Relaxed structures from a DFT study of Sb substituting for Si at the (111) twin boundary in MnP-type NiSi

They can include metastable forms and reference structures, such as a clean host or a free molecule. Learned potentials proposed many of the starting structures, and made any amorphous part.

A slab (120 Ni, 1 Sb and 119 Si atoms), relaxed in r2SCAN with the first 42 atoms held:
240
Lattice="10.3848 6.2326 0 -7.9396 6.2326 0 0 0 37.08" pbc="T T F"
Si -6.46 6.604 17.323
Si -0.352 6.603 17.323
Si 5.756 6.603 17.323
Ni -4.723 5.061 17.432
Ni 1.385 5.062 17.432
Ni 7.494 5.061 17.432
Si -2.501 4.282 17.643
Si 3.607 4.282 17.643
Si 1.776 10.515 17.643
Ni 2.162 2.571 17.686
Si -0.055 3.265 17.675
Ni 0.33 8.804 17.686
Ni 6.438 8.804 17.686
Si -1.886 9.498 17.675
Si 4.222 9.498 17.675
Si -4.05 7.264 17.844
Si 2.059 7.263 17.844
Si 8.167 7.263 17.844
Ni 0.085 1.333 18.978
Ni -0.811 5.036 18.977
Ni 5.298 5.035 18.977
Ni -1.746 7.565 18.978
Ni 4.362 7.565 18.978
Ni 3.466 11.268 18.977
Si -4.04 7.27 20.108
Si 2.068 7.269 20.108
Si 8.176 7.269 20.108
Ni 2.168 2.575 20.275
Si -0.048 3.268 20.272
Si -2.494 4.283 20.309
Si 3.614 4.283 20.309
Ni 0.337 8.808 20.275
Ni 6.445 8.808 20.275
Si -1.879 9.5 20.272
Si 4.229 9.5 20.272
Si 1.783 10.516 20.309
Ni -4.713 5.064 20.511
Ni 1.395 5.064 20.511
Ni 7.504 5.064 20.511
Si -6.449 6.605 20.629
Si -0.341 6.605 20.629
Si 5.767 6.605 20.629
Sb 2.421 5.01 5.289
Ni 3.263 7.167 6.449
Ni -0.935 0.98 6.497
Ni -2.739 7.174 6.494
Ni -1.68 4.858 6.884
Ni 4.391 4.854 6.859
Ni 2.576 11.131 6.868
Si -5.633 5.218 7.199
Si 0.501 5.248 7.169
Si 6.579 5.238 7.153
Si 4.356 2.747 7.427
Si 0.744 1.915 7.526
Si -1.8 2.766 7.46
Si 4.953 8.144 7.546
Si -1.09 8.172 7.51
Si 2.534 9.025 7.475
Ni -3.959 3.617 7.625
Ni 2.203 3.617 7.62
Ni 0.353 9.873 7.607
Ni -5.047 7.333 7.888
Ni 7.121 7.35 7.851
Ni 1.064 7.361 7.864
Si -3.35 5.777 8.041
Si 2.799 5.833 8.132
Si 8.847 5.813 8.052
Ni -7.149 6.217 8.812
Ni -1.03 6.234 8.781
Ni 5.075 6.2 8.838
Ni -0.142 3.709 8.872
Ni 5.954 3.718 8.881
Ni 4.149 9.948 8.955
Si -4.009 4.029 9.802
Si 2.076 4.026 9.805
Si 0.257 10.257 9.787
Ni -2.249 2.538 9.903
Ni 3.844 2.539 9.902
Ni 2.026 8.768 9.919
Si 0.004 1.766 10.101
Si -5.482 6.986 10.124
Si 0.631 6.997 10.108
Si 6.75 7 10.114
Si -1.825 8.003 10.089
Si 4.291 7.981 10.127
Ni -3.235 6.231 10.294
Ni 8.983 6.22 10.315
Ni 2.876 6.224 10.365
Si -1.504 4.683 10.46
Si 4.593 4.662 10.491
Si 2.76 10.908 10.491
Ni -5.39 4.989 11.286
Ni 0.712 5.005 11.28
Ni 6.821 5.001 11.267
Ni 1.694 2.498 11.536
Ni -0.138 8.739 11.525
Ni 5.975 8.739 11.54
Si -2.153 2.819 12.199
Si 3.946 2.813 12.202
Si 2.117 9.047 12.212
Ni -0.443 1.295 12.436
Ni -2.275 7.531 12.425
Ni 3.833 7.526 12.451
Si -3.668 5.762 12.591
Si 2.43 5.757 12.623
Si 8.539 5.758 12.6
Si -6.135 6.743 12.671
Si 6.078 6.748 12.671
Si -0.031 6.757 12.673
Ni -1.423 4.986 12.78
Ni 4.683 4.981 12.797
Ni 2.846 11.217 12.796
Si 0.284 3.456 13.023
Si -1.547 9.69 13.015
Si 4.556 9.685 13.031
Ni -3.555 3.764 13.731
Ni 2.551 3.753 13.743
Ni 0.718 9.992 13.74
Ni -4.407 7.505 13.988
Ni 1.698 7.508 13.997
Ni 7.808 7.51 13.985
Si -0.322 1.557 14.728
Si -2.152 7.791 14.722
Si 3.956 7.791 14.737
Ni -6.542 6.264 14.98
Ni -0.434 6.265 14.982
Ni 5.674 6.265 14.982
Si -1.842 4.52 15.081
Si 4.264 4.52 15.09
Si 2.433 10.752 15.088
Si -4.306 5.503 15.169
Si 1.799 5.501 15.175
Si 7.907 5.506 15.171
Ni 0.404 3.72 15.308
Ni -1.429 9.956 15.301
Ni 4.684 9.956 15.311
Si 2.117 2.198 15.48
Si 0.281 8.435 15.482
Si 6.396 8.435 15.477
Ni -1.717 2.548 16.216
Ni -3.546 8.779 16.218
Ni 2.559 8.781 16.221
Ni -2.573 6.268 16.493
Ni 3.535 6.267 16.496
Ni 9.643 6.268 16.495
Ni 9.657 6.271 21.448
Ni -2.562 6.269 21.455
Ni 3.545 6.27 21.456
Ni -1.708 2.552 21.736
Ni -3.538 8.783 21.737
Ni 2.572 8.782 21.734
Si 2.125 2.2 22.476
Si 0.299 8.429 22.475
Si 6.402 8.43 22.476
Ni 0.414 3.722 22.641
Ni -1.412 9.952 22.633
Ni 4.694 9.951 22.64
Si -4.301 5.504 22.773
Si 1.811 5.499 22.777
Si 7.916 5.507 22.768
Si -1.832 4.523 22.879
Si 4.276 4.524 22.869
Si 2.445 10.756 22.862
Ni -6.534 6.267 22.978
Ni -0.423 6.264 22.982
Ni 5.684 6.266 22.978
Si -0.313 1.56 23.217
Si -2.14 7.794 23.219
Si 3.966 7.789 23.223
Ni -4.397 7.505 23.961
Ni 1.715 7.494 23.959
Ni 7.813 7.503 23.963
Ni -3.553 3.759 24.214
Ni 2.556 3.762 24.208
Ni 0.724 9.994 24.2
Si 0.297 3.457 24.936
Si -1.533 9.694 24.923
Si 4.574 9.681 24.932
Ni -1.414 4.99 25.192
Ni 4.694 4.99 25.164
Ni 2.857 11.225 25.156
Si -3.659 5.757 25.343
Si 8.542 5.756 25.34
Si -6.109 6.736 25.29
Si -0.007 6.747 25.291
Si 6.092 6.747 25.3
Si 2.457 5.75 25.383
Ni -0.425 1.287 25.5
Ni -2.257 7.529 25.509
Ni 3.844 7.522 25.516
Si -2.152 2.809 25.721
Si 3.971 2.827 25.717
Si 2.129 9.051 25.699
Ni 1.721 2.499 26.416
Ni -0.128 8.746 26.429
Ni 5.964 8.715 26.463
Ni -5.358 4.972 26.662
Ni 0.743 4.98 26.697
Ni 6.84 4.993 26.688
Si 2.779 10.911 27.446
Si -1.496 4.662 27.504
Si 4.564 4.701 27.484
Ni -3.196 6.203 27.61
Ni 9.023 6.208 27.603
Ni 2.807 6.194 27.689
Si 0.051 1.732 27.819
Si 0.622 6.995 27.833
Si -1.787 7.96 27.843
Si -5.458 6.953 27.857
Si 6.782 6.959 27.884
Si 4.278 7.904 27.868
Ni -2.217 2.489 27.977
Ni 3.898 2.483 27.976
Ni 2.056 8.734 27.96
Si 2.195 4.011 28.162
Si -3.932 4.054 28.173
Si 0.333 10.287 28.179
Ni 6.003 3.726 28.938
Ni 4.19 9.97 28.897
Ni -0.103 3.698 29.011
Ni -7.174 6.191 29.219
Ni -1.057 6.2 29.222
Ni 5.11 6.166 29.178
Si -3.184 5.85 30.007
Si 8.989 5.939 29.995
Ni 0.926 7.545 30.008
Si 1.087 5.381 30.105
Ni -5.031 7.32 30.075
Ni 7.13 7.389 30.126
Si -1.801 2.85 30.331
Ni 2.205 3.473 30.293
Ni -3.948 3.605 30.337
Si 2.54 9.05 30.28
Si 0.62 1.905 30.379
Si 4.374 2.767 30.383
Si -1.233 8.224 30.421
Si 4.859 8.184 30.351
Ni 0.368 9.923 30.357
Si -5.508 5.201 30.572
Si 6.699 5.229 30.602

A slab (120 Ni and 120 Si atoms), relaxed in r2SCAN with the first 42 atoms held:
240
Lattice="10.3848 6.2326 0 -7.9396 6.2326 0 0 0 37.08" pbc="T T F"
Si -6.46 6.604 17.323
Si -0.352 6.603 17.323
Si 5.756 6.603 17.323
Ni -4.723 5.061 17.432
Ni 1.385 5.062 17.432
Ni 7.494 5.061 17.432
Si -2.501 4.282 17.643
Si 3.607 4.282 17.643
Si 1.776 10.515 17.643
Ni 2.162 2.571 17.686
Si -0.055 3.265 17.675
Ni 0.33 8.804 17.686
Ni 6.438 8.804 17.686
Si -1.886 9.498 17.675
Si 4.222 9.498 17.675
Si -4.05 7.264 17.844
Si 2.059 7.263 17.844
Si 8.167 7.263 17.844
Ni 0.085 1.333 18.978
Ni -0.811 5.036 18.977
Ni 5.298 5.035 18.977
Ni -1.746 7.565 18.978
Ni 4.362 7.565 18.978
Ni 3.466 11.268 18.977
Si -4.04 7.27 20.108
Si 2.068 7.269 20.108
Si 8.176 7.269 20.108
Ni 2.168 2.575 20.275
Si -0.048 3.268 20.272
Si -2.494 4.283 20.309
Si 3.614 4.283 20.309
Ni 0.337 8.808 20.275
Ni 6.445 8.808 20.275
Si -1.879 9.5 20.272
Si 4.229 9.5 20.272
Si 1.783 10.516 20.309
Ni -4.713 5.064 20.511
Ni 1.395 5.064 20.511
Ni 7.504 5.064 20.511
Si -6.449 6.605 20.629
Si -0.341 6.605 20.629
Si 5.767 6.605 20.629
Si 2.392 5.231 5.733
Ni -0.951 0.994 6.492
Ni -2.76 7.186 6.483
Ni 3.272 7.193 6.485
Ni 4.364 4.846 6.824
Ni -1.724 4.876 6.872
Ni 2.565 11.149 6.862
Si 0.448 5.23 7.141
Si -5.639 5.235 7.195
Si 6.563 5.246 7.168
Si 4.348 2.751 7.442
Si 0.729 1.931 7.521
Si -1.803 2.784 7.459
Si -1.093 8.161 7.501
Si 4.963 8.192 7.513
Si 2.519 9.044 7.465
Ni -3.954 3.647 7.628
Ni 2.195 3.626 7.607
Ni 0.334 9.882 7.601
Ni 7.116 7.365 7.846
Ni -5.067 7.353 7.884
Ni 1.056 7.356 7.853
Si 8.838 5.824 8.046
Si -3.364 5.81 8.057
Si 2.797 5.839 8.153
Ni -7.161 6.228 8.809
Ni -1.031 6.229 8.784
Ni 5.058 6.214 8.8
Ni -0.148 3.717 8.884
Ni 5.956 3.714 8.889
Ni 4.145 9.966 8.954
Si -4.017 4.037 9.804
Si 2.066 4.022 9.804
Si 0.254 10.265 9.783
Ni -2.262 2.542 9.902
Ni 3.841 2.544 9.902
Ni 2.018 8.773 9.905
Si -0.004 1.771 10.104
Si -5.488 6.991 10.12
Si 0.632 6.995 10.101
Si 6.737 6.997 10.102
Si -1.83 7.998 10.094
Si 4.283 7.992 10.112
Ni -3.238 6.234 10.308
Ni 8.973 6.224 10.311
Ni 2.873 6.227 10.366
Si -1.513 4.682 10.468
Si 4.596 4.671 10.479
Si 2.754 10.914 10.489
Ni -5.397 4.995 11.287
Ni 0.704 5.003 11.283
Ni 6.821 5.002 11.271
Ni 1.689 2.501 11.541
Ni -0.145 8.741 11.517
Ni 5.968 8.738 11.531
Si -2.161 2.817 12.199
Si 3.942 2.818 12.2
Si 2.112 9.046 12.203
Ni -0.448 1.296 12.436
Ni -2.28 7.532 12.431
Ni 3.828 7.525 12.443
Si -3.675 5.763 12.598
Si 2.423 5.756 12.621
Si 8.537 5.761 12.6
Si -6.141 6.744 12.672
Si -0.036 6.759 12.666
Si 6.077 6.75 12.668
Ni -1.431 4.987 12.784
Ni 4.679 4.985 12.788
Ni 2.843 11.216 12.794
Si 0.276 3.457 13.024
Si -1.552 9.689 13.016
Si 4.553 9.684 13.025
Ni -3.56 3.763 13.732
Ni 2.548 3.755 13.743
Ni 0.713 9.992 13.734
Ni -4.412 7.508 13.987
Ni 1.694 7.509 13.993
Ni 7.804 7.51 13.986
Si -0.325 1.556 14.729
Si -2.155 7.792 14.725
Si 3.952 7.791 14.731
Ni -6.545 6.264 14.981
Ni -0.437 6.266 14.98
Ni 5.672 6.266 14.98
Si -1.845 4.52 15.082
Si 4.263 4.521 15.085
Si 2.429 10.751 15.085
Si -4.31 5.505 15.171
Si 1.796 5.503 15.173
Si 7.905 5.506 15.17
Ni 0.401 3.721 15.308
Ni -1.431 9.957 15.302
Ni 4.68 9.955 15.307
Si 2.113 2.199 15.481
Si 0.281 8.437 15.48
Si 6.392 8.435 15.478
Ni -1.719 2.548 16.218
Ni -3.549 8.781 16.217
Ni 2.558 8.781 16.22
Ni -2.575 6.268 16.493
Ni 3.534 6.267 16.493
Ni 9.642 6.266 16.495
Ni 9.657 6.271 21.447
Ni -2.561 6.269 21.454
Ni 3.545 6.27 21.457
Ni -1.708 2.552 21.736
Ni -3.538 8.783 21.736
Ni 2.572 8.782 21.734
Si 2.125 2.2 22.475
Si 0.299 8.428 22.475
Si 6.403 8.43 22.476
Ni 0.414 3.722 22.641
Ni -1.411 9.953 22.632
Ni 4.695 9.95 22.639
Si -4.301 5.504 22.773
Si 1.811 5.499 22.777
Si 7.917 5.507 22.768
Si -1.832 4.524 22.879
Si 4.276 4.524 22.868
Si 2.445 10.756 22.861
Ni -6.534 6.266 22.977
Ni -0.423 6.264 22.981
Ni 5.685 6.266 22.978
Si -0.313 1.56 23.216
Si -2.14 7.794 23.218
Si 3.966 7.789 23.223
Ni -4.397 7.505 23.961
Ni 1.715 7.493 23.959
Ni 7.814 7.503 23.962
Ni -3.553 3.759 24.213
Ni 2.556 3.762 24.207
Ni 0.725 9.994 24.199
Si 0.297 3.457 24.934
Si -1.533 9.694 24.922
Si 4.574 9.681 24.931
Ni -1.414 4.989 25.19
Ni 4.694 4.989 25.163
Ni 2.857 11.225 25.154
Si -3.659 5.757 25.341
Si 8.542 5.755 25.339
Si -6.109 6.734 25.289
Si -0.007 6.747 25.29
Si 6.092 6.747 25.299
Si 2.458 5.75 25.383
Ni -0.425 1.287 25.499
Ni -2.257 7.529 25.508
Ni 3.844 7.521 25.515
Si -2.152 2.809 25.719
Si 3.972 2.828 25.716
Si 2.13 9.051 25.698
Ni 1.721 2.497 26.413
Ni -0.127 8.746 26.427
Ni 5.964 8.715 26.462
Ni -5.358 4.972 26.66
Ni 0.743 4.979 26.695
Ni 6.84 4.993 26.687
Si 2.779 10.911 27.444
Si -1.495 4.662 27.502
Si 4.564 4.701 27.484
Ni -3.195 6.203 27.607
Ni 9.023 6.207 27.602
Ni 2.806 6.194 27.69
Si 0.052 1.732 27.817
Si 0.622 6.994 27.83
Si -1.786 7.961 27.841
Si -5.458 6.952 27.855
Si 6.782 6.959 27.883
Si 4.278 7.904 27.867
Ni -2.216 2.489 27.975
Ni 3.898 2.482 27.974
Ni 2.056 8.734 27.957
Si 2.195 4.009 28.159
Si -3.932 4.054 28.171
Si 0.333 10.286 28.178
Ni 6.003 3.726 28.938
Ni 4.19 9.97 28.895
Ni -0.102 3.698 29.009
Ni -7.174 6.192 29.218
Ni -1.056 6.2 29.22
Ni 5.11 6.166 29.176
Si -3.184 5.851 30.003
Si 8.99 5.939 29.993
Ni 0.926 7.548 30.003
Si 1.089 5.383 30.102
Ni -5.032 7.32 30.072
Ni 7.13 7.39 30.124
Si -1.801 2.851 30.329
Ni 2.204 3.473 30.289
Ni -3.949 3.606 30.336
Si 4.858 8.185 30.35
Si 2.539 9.053 30.277
Si 0.619 1.905 30.377
Si 4.373 2.765 30.381
Si -1.233 8.223 30.42
Ni 0.367 9.924 30.357
Si -5.509 5.2 30.569
Si 6.699 5.23 30.601

A slab (120 Ni, 1 Sb and 119 Si atoms), relaxed in r2SCAN with the first 42 atoms held:
240
Lattice="10.3848 6.2326 0 -7.9396 6.2326 0 0 0 37.08" pbc="T T F"
Si -6.46 6.604 17.323
Si -0.352 6.603 17.323
Si 5.756 6.603 17.323
Ni -4.723 5.061 17.432
Ni 1.385 5.062 17.432
Ni 7.494 5.061 17.432
Si -2.501 4.282 17.643
Si 3.607 4.282 17.643
Si 1.776 10.515 17.643
Ni 2.162 2.571 17.686
Si -0.055 3.265 17.675
Ni 0.33 8.804 17.686
Ni 6.438 8.804 17.686
Si -1.886 9.498 17.675
Si 4.222 9.498 17.675
Si -4.05 7.264 17.844
Si 2.059 7.263 17.844
Si 8.167 7.263 17.844
Ni 0.085 1.333 18.978
Ni -0.811 5.036 18.977
Ni 5.298 5.035 18.977
Ni -1.746 7.565 18.978
Ni 4.362 7.565 18.978
Ni 3.466 11.268 18.977
Si -4.04 7.27 20.108
Si 2.068 7.269 20.108
Si 8.176 7.269 20.108
Ni 2.168 2.575 20.275
Si -0.048 3.268 20.272
Si -2.494 4.283 20.309
Si 3.614 4.283 20.309
Ni 0.337 8.808 20.275
Ni 6.445 8.808 20.275
Si -1.879 9.5 20.272
Si 4.229 9.5 20.272
Si 1.783 10.516 20.309
Ni -4.713 5.064 20.511
Ni 1.395 5.064 20.511
Ni 7.504 5.064 20.511
Si -6.449 6.605 20.629
Si -0.341 6.605 20.629
Si 5.767 6.605 20.629
Ni -0.94 0.999 6.503
Ni -2.751 7.215 6.526
Ni 3.277 7.207 6.512
Sb 0.536 5.281 6.59
Ni -1.855 4.865 6.838
Ni 4.429 4.902 6.877
Ni 2.575 11.141 6.857
Si -5.636 5.237 7.195
Si 6.602 5.253 7.196
Si 0.737 1.946 7.53
Si -1.798 2.793 7.473
Si 4.36 2.791 7.473
Si 4.982 8.133 7.523
Si -1.092 8.195 7.545
Si 2.507 9.048 7.48
Ni -3.98 3.63 7.63
Ni 2.234 3.613 7.61
Ni 0.345 9.901 7.62
Ni -5.061 7.361 7.872
Ni 1.063 7.393 7.868
Ni 7.141 7.367 7.878
Si -3.389 5.813 8.077
Si 2.789 5.798 8.102
Si 8.87 5.832 8.064
Ni -7.15 6.224 8.804
Ni -1.064 6.235 8.758
Ni 5.082 6.206 8.832
Ni -0.124 3.725 8.867
Ni 5.979 3.723 8.938
Ni 4.142 9.932 8.933
Si -4.016 4.02 9.809
Si 2.079 4.012 9.792
Si 0.268 10.274 9.802
Ni -2.25 2.538 9.913
Ni 3.85 2.537 9.921
Ni 2.014 8.766 9.907
Si 0.015 1.785 10.09
Si -5.477 6.984 10.116
Si 0.61 6.986 10.085
Si 6.75 6.996 10.125
Si -1.83 7.981 10.098
Si 4.279 7.98 10.121
Ni -3.239 6.214 10.327
Ni 2.857 6.221 10.327
Ni 8.993 6.231 10.323
Si -1.496 4.68 10.445
Si 4.587 4.672 10.499
Si 2.768 10.906 10.479
Ni -5.39 4.99 11.293
Ni 0.714 4.999 11.266
Ni 6.824 4.999 11.285
Ni 1.699 2.498 11.54
Ni -0.144 8.735 11.521
Ni 5.966 8.733 11.54
Si -2.156 2.825 12.199
Si 3.949 2.816 12.212
Si 2.112 9.042 12.202
Ni -0.443 1.303 12.431
Ni -2.275 7.526 12.436
Ni 3.826 7.521 12.444
Si -3.676 5.762 12.61
Si 2.429 5.75 12.607
Si 8.542 5.766 12.606
Si -6.139 6.744 12.675
Si 6.077 6.747 12.676
Si -0.026 6.751 12.659
Ni -1.429 4.989 12.774
Ni 4.682 4.982 12.805
Ni 2.843 11.216 12.786
Si 0.282 3.462 13.018
Si -1.549 9.683 13.023
Si 4.549 9.683 13.029
Ni -3.561 3.76 13.733
Ni 2.55 3.755 13.746
Ni 0.715 9.992 13.733
Ni -4.411 7.508 13.992
Ni 1.696 7.504 13.99
Ni 7.807 7.513 13.986
Si -0.323 1.558 14.725
Si -2.154 7.79 14.729
Si 3.953 7.788 14.732
Ni -6.546 6.263 14.982
Ni -0.436 6.266 14.976
Ni 5.672 6.264 14.983
Si -1.844 4.52 15.077
Si 4.263 4.52 15.092
Si 2.431 10.75 15.082
Si -4.311 5.502 15.172
Si 1.798 5.503 15.172
Si 7.906 5.507 15.17
Ni 0.402 3.723 15.304
Ni -1.427 9.956 15.306
Ni 4.68 9.953 15.31
Si 2.112 2.199 15.482
Si 0.283 8.434 15.479
Si 6.393 8.434 15.479
Ni -1.717 2.549 16.217
Ni -3.549 8.779 16.219
Ni 2.558 8.78 16.219
Ni -2.574 6.266 16.493
Ni 3.533 6.267 16.495
Ni 9.642 6.266 16.494
Ni -2.56 6.27 21.451
Ni 3.548 6.27 21.451
Ni 9.656 6.27 21.451
Ni -1.707 2.551 21.734
Ni -3.539 8.784 21.734
Ni 2.569 8.784 21.734
Si 2.128 2.2 22.477
Si 0.296 8.432 22.477
Si 6.404 8.433 22.477
Ni 0.418 3.721 22.634
Ni -1.413 9.954 22.634
Ni 4.695 9.954 22.634
Si -4.299 5.506 22.773
Si 1.809 5.506 22.773
Si 7.917 5.506 22.773
Si -1.832 4.523 22.87
Si 4.276 4.523 22.87
Si 2.445 10.755 22.87
Ni -6.535 6.266 22.978
Ni -0.427 6.266 22.979
Ni 5.681 6.266 22.978
Si -0.311 1.56 23.217
Si -2.143 7.793 23.217
Si 3.965 7.793 23.217
Ni -4.397 7.505 23.961
Ni 1.711 7.505 23.961
Ni 7.819 7.505 23.961
Ni -3.55 3.761 24.211
Ni 2.558 3.761 24.211
Ni 0.726 9.994 24.211
Si 0.297 3.45 24.923
Si -1.535 9.683 24.923
Si 4.573 9.683 24.923
Ni -1.417 4.988 25.171
Ni 4.691 4.988 25.171
Ni 2.86 11.221 25.172
Si -3.661 5.759 25.341
Si 2.447 5.759 25.341
Si 8.555 5.759 25.341
Si -6.113 6.742 25.293
Si -0.005 6.742 25.293
Si 6.103 6.742 25.293
Ni -0.423 1.29 25.507
Ni -2.254 7.523 25.507
Ni 3.854 7.523 25.507
Si -2.145 2.816 25.722
Si 3.963 2.816 25.722
Si 2.131 9.048 25.723
Ni 1.708 2.498 26.434
Ni -0.124 8.73 26.434
Ni 5.985 8.73 26.433
Ni -5.367 4.978 26.662
Ni 0.741 4.978 26.662
Ni 6.849 4.978 26.662
Si -1.504 4.681 27.48
Si 4.604 4.681 27.48
Si 2.773 10.913 27.48
Ni -3.214 6.213 27.618
Ni 2.894 6.213 27.618
Ni 9.002 6.213 27.618
Si 0.032 1.729 27.831
Si -1.8 7.962 27.831
Si 4.308 7.962 27.831
Si -5.475 6.952 27.867
Si 0.633 6.952 27.867
Si 6.741 6.952 27.867
Ni -2.243 2.499 27.985
Ni 3.865 2.5 27.985
Ni 2.034 8.732 27.985
Si -3.956 4.054 28.172
Si 2.153 4.055 28.172
Si 0.321 10.287 28.172
Ni -0.108 3.716 28.952
Ni 6 3.715 28.952
Ni 4.169 9.948 28.952
Ni -7.187 6.203 29.25
Ni -1.079 6.203 29.25
Ni 5.029 6.203 29.249
Si -3.225 5.887 30.006
Si 2.884 5.888 30.005
Si 8.992 5.887 30.006
Ni -5.086 7.358 30.094
Ni 1.022 7.358 30.094
Ni 7.131 7.358 30.093
Si -1.766 2.759 30.346
Si 4.342 2.759 30.346
Ni -3.908 3.616 30.337
Ni 2.2 3.616 30.337
Si 2.51 8.992 30.346
Ni 0.368 9.849 30.337
Si 0.617 1.974 30.392
Si -1.214 8.207 30.392
Si 4.894 8.207 30.392
Si -5.508 5.21 30.598
Si 0.6 5.211 30.597
Si 6.708 5.211 30.597
